Relaxed structures from a DFT study of interstitial H near the interface of amorphous Al2O3 on amorphous In3GaZn2O8

They can include metastable forms and reference structures, such as a clean host or a free molecule. Learned potentials proposed many of the starting structures, and made any amorphous part.

A periodic cell (Al52Ga10HIn30O158Zn20, charge -1), relaxed in r2SCAN:
271
Lattice="11 0 0 0 11 0 0 0 26.1985" pbc="T T T"
O 7.576 9.479 0.175
O 0.304 10.058 0.203
In 8.142 3.528 0.426
H 7.098 5.532 0.607
Zn 3.609 0.39 0.748
In 2.707 3.844 0.666
Zn 6.918 0.227 0.776
O 5.47 7.589 0.847
O 6.068 3.088 1.075
O 9.287 5.102 1.143
In 3.379 7.585 1.141
In 9.369 9.093 1.1
O 1.249 7.746 1.163
Ga 5.8 5.798 1.345
O 3.963 5.347 1.475
In 0.115 5.995 1.451
Zn 0.089 2.497 1.58
O 9.227 2.277 1.713
O 3.222 9.76 1.765
O 3.326 2.079 1.911
Zn 1.301 9.805 1.951
O 1.116 4.024 2.293
O 5.862 0.099 2.458
O 9.412 7.512 2.47
O 0.879 0.847 2.559
O 8.853 10.525 2.592
In 5.398 2.157 2.744
Zn 8.427 5.751 2.772
O 6.484 5.847 3.096
O 3.861 7.356 3.196
Ga 10.333 0.154 3.473
Ga 2.367 1.593 3.466
Zn 8.91 2.765 3.523
Zn 4.181 5.259 3.509
In 4.29 9.505 3.57
O 0.569 6.546 3.662
O 0.243 9.49 3.651
O 7.199 2.004 3.951
O 9.445 4.536 4.083
O 4.758 3.538 4.182
Ga 10.202 7.784 4.159
In 7.272 10.746 4.169
O 3.514 0.394 4.31
In 0.664 4.471 4.335
Zn 2.298 7.174 4.352
O 6.103 9.024 4.399
O 10.062 1.523 4.623
In 6.47 7.026 4.825
O 1.784 2.621 4.892
O 2.691 5.335 4.873
O 8.588 7.184 5.122
O 2.954 8.762 5.284
Zn 1.2 9.56 5.376
In 6.329 2.935 5.622
O 8.826 10.18 5.626
O 6.878 5.043 5.825
O 10.891 8.147 5.941
Zn 4.332 0.559 6.049
O 6.359 0.565 6.013
In 8.993 5.006 6.128
In 3.123 3.926 6.242
O 0.158 4.863 6.347
O 5.137 6.948 6.427
In 9.155 1.068 6.478
Zn 1.171 1.613 6.5
O 4.527 2.44 6.626
O 8.146 2.967 6.771
In 8.929 8.452 6.923
O 1.201 10.69 6.895
Zn 0.419 6.597 7.085
In 3.87 8.325 7.176
Zn 5.847 5.464 7.423
O 10.622 1.995 7.522
O 4.303 10.365 7.644
O 2.126 2.83 7.748
O 9.413 6.447 7.721
O 1.8 7.781 7.916
O 7.185 8.759 8.05
In 6.438 10.775 8.002
O 4.154 4.722 8.16
Ga 0.945 9.49 8.229
O 8.367 0.56 8.395
In 4.002 2.553 8.718
O 10.187 9.172 8.815
O 5.946 1.717 8.923
In 7.783 2.768 8.865
O 6.84 4.8 9.001
In 0.39 3.024 9.101
Zn 8.646 5.596 9.285
O 4.36 8.097 9.31
O 9.457 3.845 9.714
Zn 2.306 7.516 9.85
O 1.807 9.676 9.864
In 3.947 10.157 9.898
O 3.225 1.115 10.038
In 6.56 8.207 9.98
In 4.845 5.17 10.127
In 9.266 0.06 10.176
O 6.07 10.262 10.229
Ga 10.17 8.042 10.349
O 10.83 1.361 10.405
O 1.846 3.721 10.4
O 8.509 7.207 10.432
O 0.549 6.908 10.641
Zn 1.458 0.434 10.688
O 4.648 3.22 10.758
Zn 5.971 1.602 10.929
O 7.956 1.648 10.886
O 3.215 6.297 11.082
O 6.022 6.5 11.188
O 9.86 9.509 11.525
Ga 3.002 2.702 11.568
In 9.256 2.926 11.834
In 1.443 5.288 11.847
O 3.717 9.543 12.026
Zn 7.883 6.35 12.14
O 2.086 1.257 12.347
In 4.482 7.493 12.303
O 10.849 3.997 12.418
O 7.941 4.49 12.564
O 6.252 8.597 12.641
O 5.276 1.234 12.691
Zn 5.503 10.357 12.79
O 2.888 4.038 12.851
O 9.996 1.38 13.297
Ga 9.906 8.945 13.296
O 8.687 7.543 13.49
Ga 0.812 1.415 13.615
In 2.433 9.464 13.648
O 0.608 8.359 13.722
O 0.916 5.641 14.026
O 3.379 7.522 13.999
Al 10.952 4.206 14.145
Ga 5.866 2.048 14.203
O 5.665 3.893 14.225
Al 7.52 4.194 14.253
Zn 3.825 4.467 14.362
O 7.677 2.395 14.465
In 7.115 8.5 14.559
O 1.273 10.924 14.591
O 0.909 2.86 14.739
O 6.322 10.441 14.667
O 9.38 9.901 14.81
Al 0.731 7.074 14.941
O 9.417 4.49 14.972
In 9.118 1.058 15.206
O 7.256 5.69 15.314
O 3.036 9.369 15.72
O 10.184 7.237 15.843
Al 3.612 7.616 15.844
O 5.217 1.557 15.922
O 4.017 5.747 15.886
Al 8.947 5.949 15.915
O 5.589 7.662 15.907
O 1.893 6.875 16.22
Al 6.117 0.049 16.287
O 2.976 3.508 16.279
Al 9.734 8.94 16.302
Al 1.79 10.503 16.282
Al 5.745 5.829 16.354
Al 1.197 2.624 16.502
O 8.047 8.445 16.598
O 10.361 2.042 16.683
Al 2.334 5.173 16.679
O 7.807 0.37 16.778
O 2.032 1.127 16.876
Al 4.507 2.853 16.949
O 0.245 9.707 16.938
O 0.605 4.301 17.019
O 5.712 4.16 17.191
Al 9.757 3.562 17.399
O 5.452 9.824 17.368
O 8.861 5.138 17.484
Al 6.5 8.254 17.457
O 8.015 2.865 17.807
O 3.817 7.725 17.847
O 6.594 6.391 17.921
Al 7.243 4.441 18.08
O 2.544 10.238 18.203
Al 7.887 1.212 18.331
Al 4.041 9.383 18.319
O 4.169 2.027 18.447
O 2.506 5.282 18.432
Al 2.504 1.124 18.709
Al 0.787 9.609 18.678
O 1.386 2.564 18.794
Al 2.654 6.945 18.929
O 6.429 0.6 19.124
Al 1.075 4.361 19.099
O 1.271 7.981 19.136
O 10.158 3.481 19.189
O 6.783 8.537 19.203
O 10.104 9.082 19.27
O 9.29 0.875 19.361
Al 10.848 1.839 19.548
O 10.995 5.738 19.455
O 0.746 0.194 19.566
Al 7.163 6.806 19.658
O 7.467 4.737 19.831
Al 10.614 7.427 19.91
Al 5.044 1.55 19.955
Al 9.389 5.024 19.984
O 8.873 6.801 20.027
O 4.464 9.347 20.105
Al 6.328 9.978 20.256
Al 9.434 10.345 20.262
O 3.295 0.89 20.384
O 3.334 6.775 20.537
O 5.827 6.377 20.765
O 1.813 4.295 20.894
O 5.879 2.83 20.956
O 7.918 10.194 21.043
Al 4.749 7.756 21.244
O 5.513 0.346 21.326
O 0.392 1.894 21.276
Al 6.101 4.644 21.274
Al 3.747 10.495 21.446
Al 0.913 0.172 21.497
O 2.043 9.785 21.531
O 0.094 7.422 21.625
O 9.797 4.62 21.656
Al 2.89 5.494 21.661
O 10.362 10.381 21.74
O 6.114 8.745 21.887
Al 1.327 3.087 22.093
O 4.336 4.609 22.244
Al 6.485 1.62 22.301
Al 1.654 8.135 22.396
Al 0.048 5.745 22.547
O 3.593 8.161 22.6
Al 7.467 9.538 22.626
O 8.106 2.313 22.721
O 7.159 4.982 22.699
O 1.818 6.292 22.814
O 2.728 2.41 22.982
Al 8.735 4.129 23.018
O 3.917 10.858 23.248
O 0.633 4.058 23.341
O 1.014 0.426 23.392
Al 10.336 9.93 23.424
O 6.944 0.037 23.47
Al 4.118 3.367 23.506
O 8.871 8.837 23.463
O 5.448 2.205 23.625
O 9.737 5.864 23.782
Al 2.639 0.854 23.859
O 0.671 8.797 23.854
Al 4.088 7.857 24.247
Al 8.62 1.581 24.289
Al 6.478 5.62 24.261
Al 5.361 10.813 24.298
O 4.94 6.368 24.379
O 9.825 0.29 24.52
Al 9.129 7.335 24.453
O 9.38 3.325 24.591
O 5.354 9.082 24.722
O 7.45 7.021 24.909
Al 0.095 3.801 24.978
O 6.725 4.1 25.066
Al 0.515 0.569 25.322
O 4.002 3.361 25.282
O 2.735 8.07 25.35
O 2.33 0.555 25.526
Al 5.75 2.58 25.516
Al 0.933 8.406 25.623
O 7.518 1.644 25.656
O 5.172 0.726 25.809
O 0.45 2.277 25.843
O 10.182 7.756 25.798
Al 6.484 8.251 25.799
O 1.04 4.917 25.987

A periodic cell (Al52Ga10HIn30O158Zn20, charge -1), relaxed in r2SCAN:
271
Lattice="11 0 0 0 11 0 0 0 26.1985" pbc="T T T"
O 0.321 10.058 0.183
O 7.591 9.594 0.296
In 8.133 3.544 0.394
O 5.51 7.281 0.607
In 2.564 3.742 0.666
Zn 3.594 0.341 0.782
O 5.902 3.264 1.003
Ga 5.73 5.395 1.007
O 9.37 4.969 1.123
In 3.455 7.523 1.117
In 9.405 9.002 1.098
Zn 7.566 0.446 1.195
O 1.297 7.752 1.154
O 3.849 5.266 1.398
In 0.142 6 1.476
O 8.964 2.082 1.717
Zn 10.872 2.444 1.674
O 3.309 9.699 1.781
O 3.352 2.052 1.932
Zn 1.354 9.741 1.936
O 1.026 3.902 2.29
O 9.468 7.393 2.42
O 6.135 0.398 2.55
O 0.856 0.776 2.476
O 8.913 10.456 2.572
O 6.556 5.683 2.691
In 5.407 2.298 2.75
Zn 8.489 5.585 2.756
O 3.824 7.261 3.188
H 7.064 3.251 3.339
Ga 2.318 1.513 3.418
Zn 4.056 5.254 3.403
Ga 10.371 0.065 3.516
Zn 8.678 2.608 3.613
O 0.565 6.454 3.646
O 6.218 8.758 3.631
O 0.278 9.409 3.632
In 4.26 9.403 3.685
O 9.445 4.4 4.085
Ga 10.211 7.71 4.145
O 4.681 3.61 4.228
O 3.382 0.269 4.291
In 7.242 10.465 4.259
In 0.636 4.365 4.364
Zn 2.265 7.097 4.4
O 10.223 1.532 4.548
In 6.464 6.918 4.518
O 7.543 1.479 4.876
O 1.828 2.559 4.858
O 2.636 5.265 4.865
O 8.576 7.161 5.049
O 2.968 8.674 5.309
Zn 1.205 9.491 5.38
In 6.388 3.079 5.542
O 8.91 10.113 5.605
O 6.866 5.12 5.658
O 10.914 8.066 5.911
O 5.875 10.445 5.9
Zn 4.203 0.427 6.054
In 3.251 3.791 6.114
In 9.001 5.056 6.107
In 9.105 1.151 6.347
O 5.284 7.098 6.295
O 0.14 4.834 6.371
Zn 1.167 1.552 6.45
O 4.688 2.269 6.533
O 8.153 3.166 6.838
In 8.926 8.439 6.918
O 1.23 10.645 6.868
Zn 0.46 6.567 7.096
In 3.968 8.352 7.196
Zn 5.891 5.589 7.322
O 10.619 1.937 7.475
O 2.195 2.761 7.658
O 9.42 6.474 7.705
O 4.118 10.391 7.816
O 1.832 7.777 7.918
O 4.24 4.675 7.999
In 6.364 10.686 7.964
O 8.291 0.567 8.239
O 7.265 8.752 8.187
Ga 0.989 9.486 8.236
In 4.039 2.508 8.653
O 10.21 9.194 8.809
O 5.954 1.673 8.865
In 7.758 2.796 8.851
O 6.834 4.884 8.926
In 0.395 3.033 9.005
Zn 8.656 5.615 9.268
O 4.417 8.052 9.326
O 9.464 3.859 9.687
Zn 2.321 7.494 9.835
O 1.783 9.678 9.902
In 9.276 0.045 9.993
In 4.875 5.189 10.024
In 3.912 10.152 9.955
O 3.217 1.154 10.067
In 6.594 8.229 10.103
O 10.801 1.378 10.345
O 1.828 3.722 10.335
O 6.037 10.297 10.26
Ga 10.187 8.057 10.357
O 8.545 7.187 10.466
O 0.563 6.913 10.635
Zn 1.425 0.46 10.682
O 4.672 3.238 10.668
O 7.977 1.634 10.801
Zn 5.986 1.533 10.877
O 3.229 6.266 11.046
O 6.036 6.449 11.221
Ga 3.022 2.692 11.487
O 9.843 9.54 11.496
In 9.301 2.885 11.775
In 1.446 5.262 11.81
O 3.725 9.525 12.043
Zn 7.92 6.299 12.146
O 2.069 1.276 12.33
In 4.484 7.451 12.295
O 10.855 3.992 12.415
O 7.99 4.45 12.583
O 6.261 8.598 12.598
O 5.299 1.245 12.667
O 2.904 4.015 12.803
Zn 5.508 10.361 12.773
O 10.007 1.403 13.307
Ga 9.9 8.97 13.266
O 8.692 7.551 13.485
Ga 0.826 1.438 13.619
In 2.428 9.469 13.644
O 0.6 8.375 13.715
O 0.923 5.645 14.011
O 3.389 7.527 13.994
Al 10.951 4.214 14.139
Ga 5.862 2.063 14.184
O 5.669 3.907 14.226
Al 7.533 4.185 14.264
Zn 3.82 4.474 14.328
O 7.668 2.393 14.5
In 7.117 8.496 14.54
O 1.287 10.943 14.592
O 0.919 2.88 14.749
O 6.318 10.429 14.656
O 9.384 9.914 14.8
Al 0.739 7.08 14.925
O 9.438 4.486 15.025
In 9.13 1.069 15.208
O 7.267 5.692 15.323
O 3.047 9.384 15.713
O 10.197 7.244 15.841
Al 3.622 7.633 15.838
O 5.212 1.565 15.909
O 4.026 5.759 15.875
Al 8.952 5.969 15.933
O 5.602 7.675 15.908
O 1.904 6.893 16.209
Al 6.121 0.059 16.268
O 2.982 3.526 16.287
Al 9.749 8.949 16.284
Al 1.805 10.522 16.276
Al 5.75 5.842 16.355
Al 1.207 2.649 16.51
O 8.062 8.449 16.599
O 10.367 2.063 16.696
Al 2.353 5.198 16.681
O 7.803 0.389 16.781
O 2.033 1.144 16.884
Al 4.514 2.864 16.945
O 0.258 9.722 16.933
O 0.619 4.33 17.031
O 5.711 4.178 17.203
Al 9.752 3.593 17.377
O 5.471 9.846 17.373
O 8.857 5.172 17.515
Al 6.514 8.276 17.463
O 8.012 2.893 17.817
O 6.585 6.415 17.941
O 3.836 7.755 17.853
Al 7.234 4.466 18.103
O 2.567 10.26 18.21
Al 7.886 1.236 18.33
Al 4.067 9.411 18.336
O 4.178 2.041 18.449
O 2.519 5.32 18.441
Al 2.507 1.147 18.714
Al 0.804 9.64 18.672
O 1.404 2.605 18.797
Al 2.678 6.981 18.94
Al 1.068 4.401 19.074
O 1.292 8.017 19.146
O 6.436 0.629 19.153
O 10.165 3.52 19.175
O 6.789 8.569 19.223
O 10.124 9.126 19.281
O 9.3 0.91 19.353
O 10.996 5.784 19.429
O 0.771 0.246 19.538
Al 10.855 1.883 19.528
Al 7.168 6.837 19.674
O 7.462 4.776 19.858
Al 9.393 5.068 19.949
Al 10.625 7.467 19.901
Al 5.042 1.58 19.967
O 8.881 6.843 20.025
O 4.494 9.395 20.13
Al 6.34 10.024 20.277
Al 9.441 10.389 20.264
O 3.302 0.92 20.405
O 3.375 6.825 20.551
O 5.879 6.431 20.849
O 1.77 4.357 20.912
O 5.876 2.876 20.961
O 7.929 10.254 21.059
O 0.406 1.942 21.267
Al 6.084 4.682 21.326
Al 4.781 7.806 21.3
Al 0.936 0.232 21.448
O 5.522 0.404 21.372
O 2.036 9.845 21.525
Al 3.752 10.52 21.484
O 9.797 4.668 21.628
Al 2.887 5.538 21.644
O 0.113 7.457 21.613
O 10.385 10.463 21.724
O 6.135 8.822 21.953
Al 1.305 3.141 22.111
O 4.309 4.612 22.184
Al 6.468 1.712 22.303
Al 1.658 8.188 22.389
Al 0.056 5.793 22.529
O 3.584 8.308 22.589
O 8.122 2.344 22.683
Al 7.511 9.622 22.654
O 7.128 4.923 22.835
O 1.835 6.334 22.817
O 2.705 2.456 23.013
Al 8.765 4.159 22.986
O 3.923 10.948 23.287
O 0.982 0.437 23.429
O 0.566 4.079 23.367
O 8.961 8.979 23.446
Al 10.436 10.074 23.427
O 6.967 0.129 23.537
Al 4.093 3.45 23.507
O 5.534 2.43 23.67
O 9.721 5.943 23.737
O 0.694 8.83 23.849
Al 2.607 0.9 23.905
O 4.94 6.451 24.057
Al 6.53 5.887 24.235
Al 4.104 7.934 24.224
Al 8.502 1.565 24.259
Al 5.362 10.826 24.349
Al 9.193 7.458 24.386
O 9.792 0.381 24.565
O 9.277 3.41 24.607
O 7.487 7.291 24.81
O 5.341 9.134 24.807
Al 0.006 3.868 25.015
O 3.958 3.424 25.28
O 2.767 8.084 25.346
Al 0.468 0.635 25.408
O 2.276 0.697 25.587
O 7.39 1.811 25.623
Al 5.574 2.475 25.574
O 6.702 4.867 25.644
Al 0.97 8.417 25.613
O 5.037 0.777 25.776
O 10.226 7.745 25.779
O 0.322 2.346 25.922
Al 6.522 8.364 25.883
O 1.012 4.957 25.987

A periodic cell (Al52Ga10HIn30O158Zn20, net moment 1 μB), relaxed in r2SCAN:
271
Lattice="11 0 0 0 11 0 0 0 26.1985" pbc="T T T"
O 0.389 10.152 0.186
O 7.555 9.419 0.268
O 9.775 4.822 0.364
In 8.183 3.551 0.516
In 2.563 3.766 0.525
O 5.626 7.106 0.662
Zn 6.932 0.193 0.768
Zn 3.59 0.402 0.759
Ga 5.699 5.193 0.834
O 5.951 3.094 1.04
In 3.497 7.475 1.079
In 9.418 9.101 1.107
O 1.353 7.824 1.166
In 0.17 6.054 1.348
O 3.907 5.226 1.381
Zn 10.998 2.592 1.549
O 3.317 9.744 1.722
O 3.336 2.105 1.918
O 9.159 2.308 1.852
Zn 1.382 9.779 1.922
O 1.069 4.077 2.223
O 7.092 5.127 2.281
O 9.565 7.342 2.336
O 5.911 0.068 2.454
O 0.861 0.881 2.504
O 8.878 10.475 2.612
In 5.384 2.085 2.749
H 6.568 4.566 2.935
O 3.955 7.352 3.127
Ga 10.361 0.179 3.423
Ga 2.332 1.6 3.429
Zn 4.173 5.328 3.388
Zn 8.491 5.968 3.35
O 0.69 6.582 3.633
O 0.287 9.518 3.627
In 4.319 9.52 3.558
Zn 8.924 2.748 3.679
O 5.337 3.886 3.822
O 7.202 1.953 3.998
Ga 10.349 7.835 4.055
O 3.579 0.473 4.245
In 7.285 10.74 4.221
In 0.796 4.532 4.251
O 9.57 4.493 4.286
Zn 2.42 7.161 4.359
O 6.106 9.004 4.43
O 10.102 1.454 4.684
O 1.774 2.654 4.833
O 2.827 5.278 4.771
O 8.626 7.32 4.841
O 2.925 8.832 5.231
Zn 1.183 9.628 5.424
In 6.6 7.312 5.494
In 6.29 3.072 5.565
O 8.781 10.172 5.709
O 7.053 5.186 5.915
O 10.943 8.121 5.878
O 6.261 0.538 5.998
Zn 4.29 0.679 6.042
Zn 1.027 1.719 6.384
In 9.321 4.507 6.414
O 0.683 4.898 6.394
O 4.427 2.645 6.461
In 2.811 4.134 6.493
O 4.859 6.79 6.457
In 9.232 1.016 6.571
O 7.971 2.835 6.798
In 9.096 8.412 6.896
O 0.775 10.807 6.894
Zn 0.509 6.643 7.085
O 10.455 2.618 7.227
In 3.777 8.366 7.166
Zn 5.754 5.325 7.415
O 9.526 6.261 7.622
O 7.082 8.457 7.588
O 4.229 10.404 7.618
O 2.071 2.6 7.808
O 1.767 7.904 7.909
In 6.454 10.704 7.897
O 4.04 4.672 8.231
Ga 0.877 9.597 8.283
O 8.377 0.522 8.427
In 3.994 2.473 8.665
O 10.141 9.067 8.772
O 5.89 1.621 8.935
In 7.682 2.725 8.911
O 6.78 4.77 9.004
In 0.34 2.969 9.123
Zn 8.631 5.537 9.242
O 4.33 8.074 9.251
O 9.386 3.775 9.748
In 6.518 8 9.65
Zn 2.249 7.573 9.867
O 1.835 9.665 9.86
In 4.034 10.137 9.899
O 10.868 1.117 10.026
O 6.237 10.046 9.977
O 3.302 1.078 10.096
In 4.743 5.175 10.171
In 9.13 0.048 10.31
O 8.464 7.168 10.327
Ga 10.123 8.011 10.349
O 1.794 3.721 10.396
O 0.507 6.886 10.625
Zn 1.498 0.409 10.682
O 4.609 3.22 10.75
O 7.875 1.669 10.942
Zn 5.875 1.677 10.976
O 3.161 6.346 11.094
O 5.976 6.533 11.135
O 9.839 9.473 11.53
Ga 2.957 2.72 11.563
In 1.397 5.297 11.846
In 9.1 3.013 11.929
O 3.74 9.572 12.024
Zn 7.786 6.462 12.123
O 2.004 1.294 12.315
In 4.48 7.52 12.306
O 10.799 3.974 12.419
O 7.85 4.589 12.59
O 5.266 1.213 12.735
O 2.881 4.069 12.834
O 6.223 8.577 12.755
Zn 5.489 10.341 12.916
O 9.949 1.356 13.248
Ga 9.9 8.941 13.317
O 8.68 7.549 13.494
Ga 0.759 1.417 13.613
O 0.608 8.372 13.729
In 2.431 9.473 13.656
O 0.885 5.654 14.007
O 3.373 7.54 14.01
Al 10.924 4.22 14.145
Ga 5.863 2.056 14.235
O 5.638 3.897 14.264
Al 7.477 4.245 14.284
O 7.684 2.431 14.425
Zn 3.796 4.48 14.376
In 7.125 8.497 14.623
O 1.275 10.947 14.594
O 0.884 2.868 14.725
O 6.361 10.47 14.721
O 9.385 9.91 14.832
Al 0.728 7.08 14.942
O 9.392 4.516 14.97
In 9.093 1.066 15.208
O 7.239 5.715 15.362
O 3.033 9.39 15.728
O 10.181 7.25 15.848
O 4.009 5.762 15.906
Al 8.944 5.964 15.938
Al 3.606 7.633 15.86
O 5.228 1.574 15.956
O 5.585 7.678 15.958
O 1.885 6.879 16.224
Al 6.127 0.069 16.339
O 2.969 3.518 16.282
Al 9.745 8.952 16.326
Al 1.787 10.522 16.293
Al 5.727 5.849 16.403
Al 1.186 2.639 16.487
O 8.057 8.455 16.642
O 10.346 2.065 16.673
Al 2.328 5.185 16.704
O 7.818 0.395 16.813
O 2.006 1.145 16.902
Al 4.499 2.868 16.974
O 0.604 4.308 17.025
O 0.252 9.718 16.964
O 5.701 4.176 17.232
Al 9.757 3.573 17.423
O 5.463 9.837 17.408
O 8.863 5.152 17.508
Al 6.504 8.266 17.499
O 8.015 2.881 17.835
O 3.813 7.746 17.859
O 6.594 6.399 17.97
Al 7.243 4.456 18.109
O 2.553 10.257 18.223
Al 7.897 1.23 18.369
Al 4.047 9.398 18.351
O 4.162 2.026 18.465
O 2.509 5.297 18.458
Al 2.494 1.137 18.738
Al 0.804 9.63 18.706
O 1.398 2.594 18.843
Al 2.673 6.962 18.954
Al 1.081 4.38 19.134
O 6.439 0.602 19.162
O 10.162 3.507 19.216
O 1.298 8.006 19.175
O 6.8 8.545 19.245
O 10.131 9.111 19.32
O 9.308 0.905 19.391
O 0.003 5.767 19.451
O 0.767 0.233 19.583
Al 10.861 1.875 19.586
Al 7.185 6.819 19.696
O 7.484 4.738 19.866
Al 10.639 7.45 19.942
Al 5.032 1.534 19.97
Al 9.408 5.062 19.988
O 8.891 6.826 20.055
O 4.493 9.348 20.132
Al 6.349 9.986 20.291
Al 9.458 10.381 20.301
O 3.306 0.873 20.415
O 3.405 6.785 20.542
O 5.895 6.381 20.848
O 5.884 2.804 20.96
O 1.769 4.344 20.951
O 7.937 10.231 21.075
O 0.404 1.938 21.318
Al 6.092 4.616 21.279
Al 4.805 7.768 21.273
O 5.505 0.328 21.368
Al 0.939 0.221 21.494
O 2.033 9.82 21.549
Al 3.75 10.461 21.493
Al 2.923 5.509 21.648
O 0.138 7.414 21.649
O 9.794 4.678 21.681
O 10.389 10.444 21.772
O 6.171 8.754 21.94
Al 1.304 3.136 22.182
O 4.352 4.582 22.175
Al 6.47 1.583 22.296
Al 1.675 8.168 22.405
O 8.144 2.151 22.594
Al 0.146 5.749 22.592
O 3.632 8.297 22.572
Al 7.537 9.559 22.659
Al 8.723 3.886 22.827
O 7.169 4.802 22.76
O 1.924 6.345 22.827
O 2.756 2.435 22.984
O 3.93 10.898 23.315
O 1.012 0.446 23.445
O 0.615 4.102 23.42
O 6.933 0.024 23.538
Al 4.149 3.401 23.481
O 8.975 8.923 23.492
Al 10.446 10.047 23.475
O 5.581 2.358 23.65
Al 2.638 0.905 23.886
O 0.732 8.832 23.87
O 10.034 5.955 23.954
O 5.018 6.397 24.097
Al 6.586 5.733 24.165
Al 4.123 7.854 24.192
Al 8.607 1.603 24.279
Al 5.365 10.716 24.343
O 9.255 3.333 24.442
Al 9.283 7.416 24.447
O 9.831 0.367 24.592
O 7.575 7.081 24.81
O 5.372 9.023 24.823
Al 10.821 4.249 25.078
O 4.051 3.389 25.257
O 2.82 8.072 25.34
Al 0.505 0.756 25.386
Al 5.694 2.498 25.524
O 6.623 4.567 25.494
O 2.331 0.797 25.575
Al 1.024 8.474 25.631
O 7.486 1.758 25.66
O 5.183 0.701 25.811
O 0.385 2.495 25.845
O 10.256 7.854 25.842
Al 6.554 8.15 25.819
O 1.243 5.143 25.892
